Relaxed surfaces of Zn2AlO2N (Cmc21)

Miller indices refer to the conventional cell with roughly a = 9.6 Å, b = 5.6 Å, c = 5.2 Å. A slab's termination, or an adsorbate's site, needn't be the most stable one. Unless it was free, the lattice is the bulk crystal's, which may come from another functional.

A (100) slab (6 Al, 6 N, 12 O and 12 Zn atoms), relaxed in r2SCAN:
36
Lattice="5.1694 0 0 0 5.5308 0 0 0 26.418" pbc="T T F"
O 0.568 0.942 7.036
O 3.153 4.589 7.036
Zn 2.465 0.831 7.189
Zn 5.05 4.7 7.189
Al 5.159 1.884 8.434
Al 2.575 3.647 8.434
N 3.321 1.966 8.471
N 0.737 3.565 8.471
O 0.542 0.983 9.941
O 3.127 4.548 9.941
Zn 2.598 0.971 10.003
Zn 0.013 4.56 10.003
Zn 0.013 1.793 11.694
O 3.135 1.792 11.744
O 0.55 3.739 11.744
Zn 2.598 3.738 11.694
N 0.735 0.804 13.209
Al 2.574 0.881 13.209
Al 5.159 4.65 13.209
N 3.319 4.727 13.209
Zn 0.013 1.793 14.723
O 3.135 1.792 14.674
O 0.55 3.739 14.674
Zn 2.598 3.738 14.723
Zn 2.598 0.971 16.415
Zn 0.013 4.56 16.415
O 0.542 0.983 16.477
O 3.127 4.548 16.477
N 3.321 1.966 17.947
N 0.737 3.565 17.947
Al 5.159 1.884 17.984
Al 2.575 3.647 17.984
Zn 2.465 0.831 19.229
Zn 5.05 4.7 19.229
O 0.568 0.942 19.382
O 3.153 4.589 19.382
